Relaxed point defects in LaNb7O12 (P21/c)

Each is one defect in a periodic cell, named by the atoms that it adds and removes. Nearby atoms may have rearranged, and its site needn't be the most stable one. Unless it was free, the lattice is the bulk crystal's, which may come from another functional.

N in place of one O atom (La4NNb28O47, charge -1), loosely relaxed in r2SCAN:
80
Lattice="0 9.2244 0 -2.5681 0 10.0177 10.7969 0 0.0052" pbc="T T T"
O 10.789 4.606 0.012
O 4.523 2.26 0.212
Nb 4.365 5.843 0.321
Nb 9.08 3.424 0.395
La 3.477 0.132 0.516
O 9.041 7.063 0.451
O 7.553 2.079 0.79
Nb 7.534 5.683 0.925
Nb 1.366 3.448 1.198
O 1.176 7.011 1.205
O 5.784 0.002 1.421
O 5.794 4.602 1.401
Nb -0.409 8.171 1.603
O -0.433 2.424 1.845
Nb 4.055 3.515 1.878
O 3.977 7.127 1.868
O 8.633 9.139 2.055
O 2.582 2.118 2.22
O 8.743 4.569 2.166
Nb 2.461 5.75 2.332
Nb 7.046 1.123 2.677
O 6.933 6.712 2.809
O 0.785 9.197 2.816
O 0.866 4.551 2.972
O 5.539 2.504 3.133
O 9.946 7.031 3.169
Nb 5.458 8.111 3.164
Nb 9.916 3.558 3.422
O 3.718 0.007 3.602
O 3.723 4.63 3.596
O 8.33 2.368 3.769
Nb 8.142 8.052 3.832
Nb 1.977 1.091 4.081
O 2.002 6.726 4.198
O 0.465 2.464 4.569
La 6.152 4.779 4.597
Nb 0.436 8.028 4.621
Nb 5.142 1.248 4.688
O 4.993 6.873 4.831
O 9.516 0.006 4.996
O 9.341 4.551 4.993
O 3.241 2.347 5.21
Nb 3.106 8.003 5.328
Nb 7.806 1.176 5.397
La 2.187 4.512 5.534
O 7.749 6.774 5.458
O 6.282 2.519 5.799
Nb 6.252 8.154 5.944
Nb 0.083 1.156 6.193
N -0.009 6.751 6.193
O 4.521 0.027 6.423
O 4.479 4.589 6.444
Nb -1.565 5.755 6.572
O -1.714 2.179 6.848
Nb 2.762 1.108 6.868
O 2.745 6.735 6.885
O 7.26 4.717 7.056
O 7.471 0.035 7.176
O 1.286 2.496 7.225
Nb 1.174 8.068 7.325
Nb 5.76 3.467 7.694
O 5.633 7.126 7.822
O -0.532 4.612 7.873
O -0.403 0.072 7.974
O 4.228 2.088 8.159
Nb 4.172 5.709 8.179
O 8.641 6.77 8.173
Nb -2.149 1.058 8.415
O 2.421 4.615 8.618
O 2.457 9.207 8.612
O 7.04 2.198 8.807
Nb 6.853 5.756 8.816
Nb 0.688 3.527 9.103
O 0.665 7.125 9.229
La 4.768 9.073 9.489
O -0.821 2.144 9.591
Nb -0.866 5.776 9.621
Nb 3.845 3.366 9.71
O 3.691 6.954 9.836
O 8.206 9.211 10.005

N in place of one O atom (La4NNb28O47, charge +1), loosely relaxed in r2SCAN:
80
Lattice="0 9.2244 0 -2.5681 0 10.0177 10.7969 0 0.0052" pbc="T T T"
O -0.001 4.613 0.003
O 0.016 9.222 0.003
O 4.537 2.265 0.203
Nb 4.376 5.854 0.323
Nb 9.081 3.437 0.393
O 9.034 7.082 0.441
La 3.461 0.148 0.543
O 7.555 2.092 0.795
Nb 7.529 5.698 0.919
Nb 1.374 3.451 1.188
O 1.193 7.022 1.22
O 5.811 0.029 1.437
O 5.799 4.608 1.407
Nb 10.385 8.166 1.592
O -0.429 2.436 1.841
Nb 4.06 3.509 1.865
O 4.006 7.134 1.889
O 8.66 9.155 2.068
O 2.59 2.108 2.22
O 8.734 4.584 2.162
Nb 2.471 5.761 2.337
Nb 7.069 1.153 2.681
O 6.935 6.732 2.81
O 0.77 9.179 2.822
O 0.891 4.548 2.951
O 5.546 2.496 3.14
O 9.936 6.927 3.141
Nb 5.49 8.126 3.167
Nb 9.926 3.586 3.397
O 3.729 0.008 3.618
O 3.735 4.632 3.596
O 8.316 2.445 3.794
Nb 8.233 8.017 3.843
Nb 1.959 1.082 4.065
O 1.944 6.722 4.216
La 6.051 4.766 4.505
O 0.491 2.481 4.551
Nb 0.308 7.992 4.573
Nb 5.17 1.238 4.714
O 4.97 6.917 4.84
N 9.511 -0.001 5.012
O -1.263 4.615 5.014
O 3.254 2.315 5.182
Nb 3.056 7.991 5.306
Nb 7.911 1.228 5.457
La 2.161 4.461 5.521
O 7.732 6.735 5.468
O 6.281 2.507 5.811
Nb 6.266 8.148 5.958
Nb 0.001 1.207 6.185
O -0.084 6.78 6.238
O 4.492 4.596 6.431
O 4.498 9.221 6.403
Nb 9.095 5.642 6.633
Nb 2.739 1.104 6.854
O -1.706 2.283 6.883
O 2.684 6.735 6.882
O 7.341 4.673 7.075
O 7.46 0.046 7.202
O 1.292 2.505 7.208
Nb 1.161 8.074 7.35
Nb 5.757 3.467 7.689
O 5.642 7.117 7.799
O -0.512 4.644 7.867
O -0.432 0.074 7.952
O 4.22 2.097 8.14
Nb 4.169 5.722 8.157
O 8.656 6.794 8.182
Nb -2.162 1.058 8.444
O 2.429 4.627 8.618
O 2.418 9.203 8.589
O 7.03 2.198 8.809
Nb 6.854 5.777 8.837
Nb 0.701 3.534 9.102
O 0.668 7.143 9.236
La 4.753 9.09 9.483
O -0.802 2.146 9.581
Nb -0.855 5.795 9.632
Nb 3.852 3.378 9.703
O 3.692 6.965 9.821

One interstitial H atom (HLa4Nb28O48, charge -1), loosely relaxed in r2SCAN:
81
Lattice="0 9.2244 0 -2.5681 0 10.0177 10.7969 0 0.0052" pbc="T T T"
O 0.022 4.615 0.015
O 4.547 2.27 0.207
H 1.102 0.01 0.251
Nb 4.397 5.838 0.333
Nb 9.111 3.419 0.399
La 3.511 0.123 0.509
O 9.071 6.976 0.522
O 7.583 2.092 0.811
Nb 7.558 5.667 0.951
Nb 1.387 3.451 1.195
O 1.176 7.008 1.194
O 5.806 4.588 1.42
O 5.809 0.021 1.453
Nb -0.331 8.301 1.456
O -0.402 2.392 1.847
Nb 4.061 3.501 1.871
O 3.994 7.111 1.882
O 8.634 9.15 2.102
O 2.59 2.114 2.231
O 8.765 4.551 2.198
Nb 2.46 5.748 2.339
Nb 7.061 1.142 2.705
O 0.787 0.005 2.831
O 6.941 6.706 2.82
O 0.884 4.534 2.962
O 9.991 7.177 3.04
O 5.542 2.522 3.169
Nb 5.474 8.12 3.172
Nb -0.86 3.522 3.425
O 3.726 4.627 3.599
O 3.73 9.221 3.619
O 8.345 2.404 3.832
Nb 8.165 8.069 3.811
Nb 1.997 1.082 4.108
O 1.964 6.711 4.215
La 6.071 4.754 4.508
O 0.489 2.459 4.595
Nb 0.437 8.063 4.584
Nb 5.155 1.233 4.719
O 4.996 6.868 4.829
O -1.265 0.002 5.009
O -1.261 4.603 5.024
O 3.259 2.348 5.232
Nb 3.104 7.981 5.332
Nb 7.82 1.162 5.457
La 2.192 4.469 5.546
O 7.775 6.753 5.455
O 6.296 2.521 5.817
Nb 6.269 8.141 5.947
Nb 0.083 1.144 6.238
O -0.093 6.817 6.194
O 4.525 4.601 6.442
O 4.528 9.219 6.426
Nb -1.687 5.686 6.613
Nb 2.784 1.09 6.889
O 2.708 6.692 6.877
O -1.726 2.043 6.996
O 7.371 4.705 7.071
O 7.517 0.007 7.161
O 1.308 2.494 7.239
Nb 1.19 8.066 7.337
Nb 5.806 3.474 7.705
O -0.493 4.652 7.848
O 5.668 7.115 7.836
O -0.388 0.039 7.987
O 4.275 2.103 8.152
Nb 4.2 5.712 8.184
O 8.684 6.817 8.201
Nb -2.159 0.912 8.609
O 2.455 4.608 8.628
O 2.435 9.191 8.596
O 7.133 2.3 8.783
Nb 6.872 5.778 8.867
Nb 0.706 3.529 9.104
O 0.699 7.105 9.228
La 4.858 9.063 9.545
O -0.81 2.18 9.568
Nb -0.837 5.78 9.625
Nb 3.882 3.36 9.71
O 7.272 0.004 9.799
O 3.72 6.934 9.853

One interstitial H atom (HLa8Nb56O96, charge +1), loosely relaxed in r2SCAN:
161
Lattice="8.2289 0 10.0229 2.5681 9.2244 -10.0177 -2.5681 9.2244 10.0177" pbc="T T T"
O 3.342 9.188 -7.175
Nb 4.549 10.305 -5.931
O 3.043 11.685 -5.453
Nb 2.994 8.045 -5.399
O 1.287 9.226 -5.01
O 1.285 13.831 -5.005
O 2.466 6.821 -3.797
Nb 2.655 10.389 -3.828
O 7.076 9.232 -3.602
Nb 5.336 10.329 -3.15
O 0.856 11.41 -3.172
O 5.265 6.714 -3.138
O 3.856 11.731 -2.778
Nb 3.744 8.083 -2.677
O 2.056 4.65 -2.169
O 2.053 13.876 -2.164
O 2.163 9.302 -2.055
O 5.01 9.205 -1.419
Nb 3.264 3.535 -0.925
Nb 3.269 12.751 -0.935
O 3.239 7.135 -0.787
La 7.333 9.076 -0.524
O 1.761 2.153 -0.447
Nb 1.713 5.793 -0.389
O 1.753 11.39 -0.448
Nb 1.7 15.03 -0.403
Nb 6.433 12.596 -0.317
O 6.266 6.955 -0.188
O 0.002 4.613 -0.002
O 0.006 9.229 0.002
O 0.003 13.834 -0.002
O 4.534 11.492 0.192
Nb 4.374 5.851 0.317
La 3.469 9.345 0.52
H 2.871 13.858 0.726
O 7.561 11.315 0.791
Nb 1.376 3.448 1.179
O 1.183 7.019 1.213
Nb 1.356 12.653 1.191
O 1.181 16.231 1.213
O 5.797 4.606 1.406
O 5.787 9.242 1.42
O 5.801 13.834 1.406
Nb -0.412 8.175 1.606
Nb 10.376 8.181 1.614
O -0.423 2.419 1.836
O -0.414 11.657 1.834
Nb 4.054 3.51 1.858
O 3.981 7.126 1.868
Nb 4.071 12.719 1.87
O 3.985 16.337 1.879
O 8.637 9.152 2.06
O 2.585 2.107 2.208
O 2.585 11.334 2.214
Nb 2.461 5.753 2.332
Nb 2.452 14.977 2.35
Nb 7.053 10.361 2.679
O 6.934 6.718 2.806
O 0.77 9.189 2.845
O 0.873 13.757 2.946
O 0.877 4.539 2.951
O 5.519 11.731 3.13
O 9.944 7.039 3.175
Nb 5.46 8.118 3.153
Nb -0.863 3.55 3.393
O 3.729 4.629 3.588
O 3.717 9.217 3.605
O 3.726 13.849 3.589
Nb 8.141 8.057 3.832
O 8.33 11.63 3.794
Nb 1.979 10.3 4.089
O 1.953 6.702 4.221
O 1.958 15.926 4.207
La 6.056 4.762 4.481
La 6.061 13.991 4.508
Nb 0.424 8.04 4.616
O 0.473 11.682 4.558
Nb 5.137 1.244 4.694
Nb 5.14 10.462 4.696
O 4.982 6.88 4.818
O 4.981 16.104 4.821
O -1.285 9.224 5.009
O -1.275 13.843 5.005
O 3.245 2.346 5.207
O 3.248 11.568 5.203
Nb 3.091 7.982 5.326
Nb 3.089 17.209 5.328
Nb 7.803 10.41 5.399
La 2.181 4.471 5.519
O 7.755 6.767 5.462
La 2.172 13.679 5.559
O 6.278 2.524 5.797
O 6.276 11.748 5.794
Nb 6.248 8.147 5.935
O -0.102 6.818 6.227
Nb 0.086 10.392 6.192
O 4.504 4.596 6.43
O 4.512 9.233 6.413
O 4.501 13.819 6.433
Nb 9.096 5.675 6.63
Nb 9.096 14.889 6.598
O -1.714 11.41 6.847
O 2.702 6.716 6.883
Nb 2.771 10.333 6.869
O 7.356 4.686 7.069
O 7.352 13.913 7.069
O 7.456 9.259 7.177
O 1.297 11.735 7.213
Nb 1.178 8.087 7.339
Nb 5.774 3.473 7.686
Nb 5.771 12.695 7.687
O 5.644 7.12 7.814
O 5.647 16.343 7.813
O -0.404 9.3 7.962
O 4.248 2.103 8.147
Nb 4.185 5.715 8.156
O 8.656 6.806 8.188
O 4.25 11.324 8.151
Nb 4.176 14.943 8.163
O 8.668 16.013 8.197
Nb -2.152 10.276 8.411
Nb 8.638 10.267 8.408
O 2.436 4.626 8.618
O 2.442 9.208 8.601
O 2.434 13.843 8.611
O 7.048 2.205 8.807
Nb 6.857 5.779 8.841
O 7.052 11.433 8.808
Nb 6.852 15.001 8.842
O 0.674 7.13 9.23
La 4.757 9.087 9.498
Nb 3.858 12.597 9.703
O 3.682 6.944 9.832
O -2.556 9.219 10.018
O 1.966 11.495 10.209
Nb 1.825 5.868 10.338
Nb 6.522 3.429 10.41
Nb 6.514 12.655 10.409
O 6.469 7.073 10.469
La 0.889 9.395 10.541
O 6.476 16.294 10.471
O 4.991 11.313 10.807
Nb 4.977 5.689 10.947
Nb 4.967 14.917 10.946
O 3.215 9.239 11.439
O 6.067 9.149 12.079
O 6.178 4.575 12.189
O 6.176 13.796 12.191
Nb 4.482 10.362 12.693
O 4.366 6.715 12.825
O 7.373 7.038 13.19
Nb 2.894 8.12 13.177
O 2.963 11.732 13.155
Nb 7.34 12.781 13.445
O 1.147 9.216 13.624
Nb 5.575 8.058 13.846
O 5.762 11.627 13.813
Nb 5.233 10.403 15.425
O 5.187 6.766 15.484
Nb 3.678 8.147 15.958
O 4.891 9.257 17.197

One interstitial Cu atom (CuLa4Nb28O48, charge +1), loosely relaxed in r2SCAN:
81
Lattice="0 9.2244 0 -2.5681 0 10.0177 10.7969 0 0.0052" pbc="T T T"
O 10.766 0.016 0.028
O 10.78 4.639 0.007
O 4.511 2.273 0.179
Nb 4.366 5.854 0.299
Nb 9.059 3.452 0.373
O 9.017 7.029 0.427
La 3.432 0.153 0.537
O 7.542 2.106 0.79
Nb 7.482 5.69 0.908
Nb 1.376 3.47 1.163
O 1.243 7.018 1.215
O 5.733 0.032 1.429
O 5.778 4.597 1.395
Nb 10.393 8.002 1.492
O -0.426 2.524 1.807
Nb 4.044 3.506 1.845
O 3.987 7.118 1.859
O 8.505 9.049 1.958
O 2.562 2.122 2.204
O 8.712 4.605 2.161
Nb 2.492 5.756 2.344
Cu 9.865 0.948 2.742
Nb 6.988 1.149 2.675
O 6.885 6.703 2.81
O 0.798 9.14 2.828
O 0.87 4.584 2.952
O 5.507 2.519 3.135
O 9.919 7.056 3.15
Nb 5.424 8.124 3.161
Nb -0.875 3.738 3.444
O 3.693 0.004 3.613
O 3.73 4.628 3.582
O 8.38 2.39 3.768
Nb 8.095 8.048 3.826
Nb 1.972 1.094 4.091
O 1.956 6.706 4.227
O 0.44 2.489 4.544
La 6.041 4.784 4.476
Nb 0.424 8.037 4.619
Nb 5.113 1.258 4.699
O 4.957 6.891 4.827
O 9.454 4.675 5.002
O 9.495 9.221 5.016
O 3.228 2.359 5.205
Nb 3.077 7.996 5.337
Nb 7.78 1.194 5.394
O 7.729 6.781 5.465
La 2.181 4.486 5.557
O 6.269 2.539 5.784
Nb 6.223 8.162 5.942
Nb 0.07 1.181 6.187
O -0.12 6.825 6.22
O 4.494 0.025 6.424
O 4.491 4.608 6.423
Nb 9.065 5.734 6.671
O -1.735 2.197 6.843
Nb 2.747 1.118 6.866
O 2.678 6.729 6.891
O 7.345 4.69 7.063
O 7.445 0.047 7.173
O 1.276 2.524 7.203
Nb 1.157 8.1 7.345
Nb 5.753 3.476 7.668
O -0.535 4.656 7.835
O 5.63 7.123 7.806
O -0.429 0.087 7.962
O 4.233 2.109 8.139
Nb 4.161 5.727 8.151
O 8.635 6.847 8.209
Nb 8.625 1.07 8.403
O 2.411 0.001 8.599
O 2.416 4.623 8.589
O 7.033 2.223 8.809
Nb 6.831 5.767 8.815
Nb 0.682 3.539 9.076
O 0.658 7.139 9.226
La 4.719 9.106 9.491
O -0.835 2.174 9.566
Nb -0.852 5.786 9.612
Nb 3.835 3.379 9.685
O 3.677 6.971 9.811

One interstitial Cu atom (CuLa4Nb28O48, charge +3, atomic moments summing to 1.8 μB), loosely relaxed in r2SCAN:
81
Lattice="0 9.2244 0 -2.5681 0 10.0177 10.7969 0 0.0052" pbc="T T T"
O 0.15 9.207 0.008
O 4.478 2.331 0.158
Nb 9.103 3.539 0.341
Nb 4.37 5.831 0.301
O 8.961 7.12 0.428
La 3.78 0.039 0.481
O 7.611 2.14 0.756
Nb 7.472 5.708 0.92
Cu 1.536 3.89 0.992
O 1.204 6.976 1.249
Nb 0.789 1.344 1.34
O 5.908 0.035 1.404
O 5.741 4.581 1.398
Nb 10.292 7.96 1.61
O 10.269 2.492 1.842
Nb 4.012 3.483 1.872
O 4.038 7.089 1.885
O 2.611 1.861 2.099
O 8.752 4.625 2.145
O 8.729 9.181 2.081
Nb 2.508 5.77 2.371
Nb 7.139 1.2 2.652
O 6.972 6.736 2.812
O 0.822 9.158 2.839
O 5.534 2.524 3.076
O 0.862 4.639 3.075
O 9.965 6.977 3.233
Nb 5.52 8.139 3.156
Nb -0.835 3.826 3.506
O 3.728 4.604 3.59
O 3.777 9.223 3.63
O 8.395 2.467 3.767
Nb 8.186 8.092 3.849
Nb 2.064 1.108 4.131
O 2.041 6.762 4.201
O 0.468 2.467 4.497
La 6.094 4.794 4.473
Nb 0.474 8.05 4.648
Nb 5.186 1.291 4.669
O 5.018 6.916 4.81
O -1.234 0.03 5.003
O 9.447 4.716 5.036
O 3.292 2.382 5.2
Nb 7.857 1.262 5.344
Nb 3.151 8.015 5.345
O 7.774 6.832 5.473
La 2.202 4.518 5.556
O 6.314 2.574 5.778
Nb 6.264 8.191 5.926
Nb 0.125 1.223 6.151
O -0.063 6.851 6.227
O 4.549 0.076 6.399
O 4.516 4.636 6.433
Nb 9.069 5.793 6.687
O -1.664 2.294 6.809
Nb 2.81 1.168 6.864
O 2.712 6.751 6.883
O 7.461 0.083 7.144
O 7.359 4.757 7.066
O 1.311 2.569 7.223
Nb 1.204 8.127 7.334
Nb 5.789 3.512 7.661
O -0.553 4.676 7.831
O 5.606 7.186 7.803
O -0.369 0.144 7.917
O 4.283 2.143 8.132
Nb 4.157 5.751 8.154
O 8.658 6.97 8.21
Nb 8.666 1.109 8.256
O 2.532 0.013 8.566
O 2.401 4.625 8.594
O 7.094 2.24 8.816
Nb 6.841 5.847 8.802
Nb 0.664 3.572 9.034
O 0.695 7.163 9.214
La 4.845 9.12 9.42
Nb -0.869 5.906 9.554
O -0.88 2.135 9.653
Nb 3.859 3.383 9.69
O 3.652 6.974 9.821
O 8.19 4.752 9.995

One interstitial Cu atom (CuLa4Nb28O48, charge -1, atomic moments summing to 1.8 μB), loosely relaxed in r2SCAN:
81
Lattice="0 9.2244 0 -2.5681 0 10.0177 10.7969 0 0.0052" pbc="T T T"
O 0.009 4.666 0.002
O 4.54 2.263 0.191
Nb 4.402 5.825 0.312
Nb 9.094 3.439 0.378
O 9.013 7.004 0.444
La 3.628 0.081 0.507
O 7.593 2.066 0.768
Nb 7.515 5.646 0.919
Cu 0.679 0.97 1.176
Nb 1.384 3.567 1.186
O 1.243 7.038 1.21
O 5.839 0.001 1.41
O 5.789 4.567 1.401
Nb 10.319 7.985 1.62
O -0.409 2.474 1.838
Nb 4.052 3.489 1.857
O 4.044 7.123 1.858
O 8.655 9.11 2.069
O 2.55 2.108 2.192
O 8.721 4.56 2.157
Nb 2.51 5.777 2.344
Nb 7.098 1.131 2.671
O 6.947 6.693 2.808
O 0.801 9.148 2.871
O 0.914 4.587 2.962
O 5.545 2.494 3.112
O 9.95 6.961 3.221
Nb 5.495 8.11 3.161
Nb -0.863 3.626 3.457
O 3.767 4.625 3.589
O 3.743 9.212 3.6
O 8.351 2.397 3.789
Nb 8.151 8.047 3.849
Nb 1.998 1.071 4.105
O 1.987 6.701 4.232
La 6.069 4.754 4.483
O 0.494 2.446 4.56
Nb 0.446 8.03 4.648
Nb 5.161 1.24 4.671
O 4.99 6.872 4.811
O -1.247 4.631 5.025
O -1.266 9.215 5.016
O 3.273 2.346 5.199
Nb 3.116 7.984 5.335
Nb 7.817 1.185 5.376
La 2.189 4.47 5.53
O 7.767 6.769 5.459
O 6.287 2.53 5.779
Nb 6.264 8.15 5.926
Nb 0.112 1.168 6.188
O -0.069 6.833 6.235
O 4.527 0.013 6.397
O 4.496 4.591 6.417
Nb -1.705 5.69 6.648
O -1.701 2.181 6.828
Nb 2.793 1.11 6.864
O 2.718 6.707 6.88
O 7.438 0.053 7.142
O 7.352 4.68 7.057
O 1.314 2.51 7.221
Nb 1.201 8.092 7.341
Nb 5.786 3.471 7.675
O 5.647 7.125 7.813
O -0.482 4.667 7.864
O -0.363 0.079 7.982
O 4.278 2.083 8.139
Nb 4.182 5.706 8.158
O 8.66 6.829 8.193
Nb -2.138 1.037 8.366
O 2.448 4.597 8.608
O 2.516 9.197 8.591
O 7.069 2.237 8.803
Nb 6.852 5.765 8.817
Nb 0.689 3.541 9.099
O 0.723 7.143 9.231
La 4.854 9.065 9.479
O -0.856 2.2 9.582
Nb -0.821 5.829 9.618
Nb 3.868 3.349 9.686
O 3.703 6.953 9.814
O 8.018 9.107 9.903

One interstitial Cu atom (CuLa4Nb28O48, atomic moments summing to 0.9 μB), loosely relaxed in r2SCAN:
81
Lattice="0 9.2244 0 -2.5681 0 10.0177 10.7969 0 0.0052" pbc="T T T"
O 0.008 4.666 0.003
O 4.54 2.268 0.189
Nb 4.404 5.827 0.314
Nb 9.091 3.44 0.376
La 3.636 0.08 0.518
O 9.014 7.005 0.454
O 7.591 2.071 0.772
Nb 7.511 5.65 0.923
Cu 0.683 0.969 1.174
Nb 1.38 3.562 1.18
O 1.234 7.035 1.215
O 5.793 4.566 1.409
O 5.847 9.223 1.412
Nb 10.32 7.986 1.618
O -0.413 2.471 1.837
Nb 4.05 3.491 1.855
O 4.043 7.116 1.865
O 8.664 9.112 2.076
O 2.545 2.108 2.186
O 8.747 4.57 2.165
Nb 2.509 5.774 2.345
Nb 7.093 1.124 2.673
O 6.949 6.694 2.812
O 0.791 9.151 2.872
O 0.887 4.589 2.953
O 5.545 2.488 3.109
O 9.955 6.964 3.218
Nb 5.496 8.109 3.161
Nb -0.867 3.619 3.451
O 3.754 4.62 3.59
O 3.741 9.211 3.597
O 8.361 2.404 3.784
Nb 8.156 8.043 3.85
Nb 2.001 1.071 4.102
O 1.984 6.699 4.235
La 6.06 4.75 4.473
O 0.489 2.454 4.55
Nb 0.447 8.032 4.645
Nb 5.16 1.237 4.672
O 4.991 6.873 4.812
O -1.25 4.627 5.02
O -1.266 9.214 5.018
O 3.273 2.345 5.199
Nb 3.115 7.986 5.334
Nb 7.817 1.182 5.375
La 2.205 4.47 5.547
O 7.768 6.761 5.466
O 6.291 2.527 5.778
Nb 6.259 8.146 5.929
Nb 0.111 1.17 6.184
O -0.081 6.828 6.236
O 4.532 0.014 6.403
O 4.511 4.594 6.421
Nb -1.7 5.694 6.652
O -1.703 2.184 6.825
Nb 2.795 1.11 6.864
O 2.716 6.714 6.886
O 7.447 0.051 7.143
O 7.375 4.676 7.069
O 1.314 2.508 7.215
Nb 1.204 8.097 7.34
Nb 5.79 3.469 7.674
O 5.648 7.122 7.817
O -0.504 4.66 7.858
O -0.377 0.082 7.977
O 4.28 2.088 8.138
Nb 4.183 5.704 8.161
O 8.661 6.831 8.187
Nb -2.139 1.04 8.356
O 2.443 4.599 8.604
O 2.505 9.201 8.589
O 7.083 2.237 8.808
Nb 6.855 5.77 8.823
Nb 0.692 3.532 9.09
O 0.722 7.142 9.231
La 4.849 9.068 9.472
O -0.862 2.203 9.571
Nb -0.823 5.834 9.617
Nb 3.872 3.355 9.684
O 3.705 6.949 9.818
O 8.024 9.108 9.901

One interstitial Cu atom (CuLa4Nb28O48, charge +2, atomic moments summing to 0.9 μB), loosely relaxed in r2SCAN:
81
Lattice="0 9.2244 0 -2.5681 0 10.0177 10.7969 0 0.0052" pbc="T T T"
O 4.496 2.333 0.164
Nb 9.099 3.542 0.345
Nb 4.369 5.826 0.312
O 8.958 7.119 0.442
La 3.777 0.046 0.486
O 7.61 2.141 0.757
Nb 7.486 5.718 0.929
Cu 1.523 3.869 1.015
O 1.208 6.974 1.236
Nb 0.746 1.298 1.28
O 5.898 0.035 1.409
O 5.736 4.578 1.406
Nb 10.336 8.055 1.595
O 10.279 2.484 1.84
Nb 3.989 3.472 1.877
O 4.033 7.087 1.892
O 2.599 1.841 2.083
O 8.7 9.188 2.067
O 8.755 4.62 2.15
Nb 2.497 5.773 2.371
Nb 7.126 1.203 2.657
O 6.965 6.733 2.822
O 0.884 9.161 2.838
O 5.52 2.524 3.08
O 0.856 4.649 3.083
O -0.825 7.027 3.239
Nb 5.511 8.142 3.167
Nb -0.834 3.815 3.512
O 3.778 0.003 3.641
O 3.722 4.605 3.592
O 8.394 2.467 3.759
Nb 8.187 8.097 3.837
Nb 2.063 1.109 4.135
O 2.049 6.765 4.204
O 0.471 2.476 4.502
La 6.091 4.8 4.468
Nb 0.477 8.052 4.645
Nb 5.186 1.292 4.68
O 5.022 6.912 4.819
O -1.231 0.036 4.988
O 9.428 4.709 5.034
O 3.294 2.39 5.21
Nb 7.854 1.259 5.346
Nb 3.155 8.022 5.355
O 7.785 6.839 5.472
La 2.208 4.52 5.561
O 6.317 2.591 5.774
Nb 6.275 8.204 5.927
Nb 0.123 1.212 6.154
O -0.058 6.841 6.22
O 4.555 0.08 6.411
O 4.511 4.645 6.436
Nb 9.072 5.796 6.687
O -1.666 2.283 6.797
Nb 2.81 1.166 6.869
O 2.712 6.744 6.884
O 7.482 0.096 7.123
O 7.356 4.771 7.072
O 1.31 2.569 7.223
Nb 1.205 8.127 7.334
Nb 5.787 3.525 7.667
O -0.548 4.67 7.827
O 5.607 7.193 7.81
O -0.376 0.117 7.894
O 4.276 2.155 8.136
Nb 4.158 5.758 8.165
O 8.667 6.954 8.214
Nb -2.124 1.127 8.29
O 2.535 0.011 8.573
O 2.402 4.627 8.601
O 7.065 2.247 8.794
Nb 6.839 5.859 8.824
Nb 0.665 3.562 9.039
O 0.697 7.154 9.217
La 4.86 9.113 9.437
O -0.815 2.087 9.611
Nb -0.862 5.885 9.563
Nb 3.862 3.393 9.697
O 3.65 6.977 9.832
O -2.491 9.141 9.914
O 8.196 4.734 9.988

One interstitial Ag atom (AgLa4Nb28O48, charge +1), loosely relaxed in r2SCAN:
81
Lattice="0 9.2244 0 -2.5681 0 10.0177 10.7969 0 0.0052" pbc="T T T"
O -0.003 4.696 0.023
O 4.521 2.266 0.19
Nb 4.408 5.808 0.31
Nb 9.098 3.435 0.386
La 3.809 0.004 0.48
O 8.96 6.984 0.49
O 7.606 2.061 0.772
Nb 7.484 5.624 0.931
Ag 1.017 0.827 1.028
Nb 1.37 3.591 1.185
O 1.243 7.084 1.22
O 5.789 4.541 1.411
O 5.927 9.187 1.414
Nb 10.284 7.938 1.62
O -0.411 2.48 1.841
Nb 4.043 3.492 1.86
O 4.061 7.095 1.866
O 8.692 9.105 2.112
O 8.741 4.558 2.177
O 2.533 2.182 2.263
Nb 2.507 5.786 2.352
Nb 7.102 1.12 2.671
O 6.946 6.673 2.826
O 0.885 4.596 2.967
O 0.696 9.106 2.955
O 5.543 2.468 3.095
O 9.934 6.922 3.207
Nb 5.5 8.093 3.169
Nb -0.866 3.591 3.44
O 3.748 4.63 3.584
O 3.726 9.198 3.585
O 8.36 2.401 3.79
Nb 8.153 8.025 3.862
Nb 1.978 1.051 4.117
O 1.968 6.686 4.249
La 6.067 4.739 4.477
O 0.471 2.442 4.562
Nb 5.144 1.231 4.66
Nb 0.424 8.003 4.676
O 4.982 6.859 4.811
O -1.263 4.622 5.02
O -1.289 9.186 5.06
O 3.257 2.333 5.19
Nb 3.106 7.972 5.331
Nb 7.803 1.169 5.367
La 2.192 4.456 5.538
O 7.747 6.743 5.481
O 6.277 2.506 5.778
Nb 6.236 8.124 5.921
Nb 0.101 1.158 6.205
O -0.081 6.797 6.276
O 4.529 0.01 6.388
O 4.521 4.594 6.425
Nb -1.703 5.674 6.641
O -1.732 2.161 6.817
Nb 2.797 1.102 6.862
O 2.715 6.713 6.893
O 7.419 0.043 7.132
O 7.371 4.67 7.076
O 1.31 2.496 7.224
Nb 1.204 8.083 7.348
Nb 5.785 3.462 7.669
O 5.645 7.122 7.83
O -0.511 4.663 7.865
O -0.387 0.085 8.012
O 4.292 2.08 8.128
Nb 4.175 5.697 8.164
O 8.655 6.824 8.18
Nb 8.619 1.011 8.334
O 2.443 4.588 8.601
O 2.54 9.183 8.564
O 7.099 2.239 8.814
Nb 6.854 5.761 8.824
Nb 0.692 3.538 9.092
O 0.737 7.123 9.226
O -0.91 2.307 9.479
La 4.984 9.051 9.459
Nb -0.827 5.843 9.615
Nb 3.871 3.327 9.683
O 3.709 6.938 9.823
O 7.797 9.037 9.828
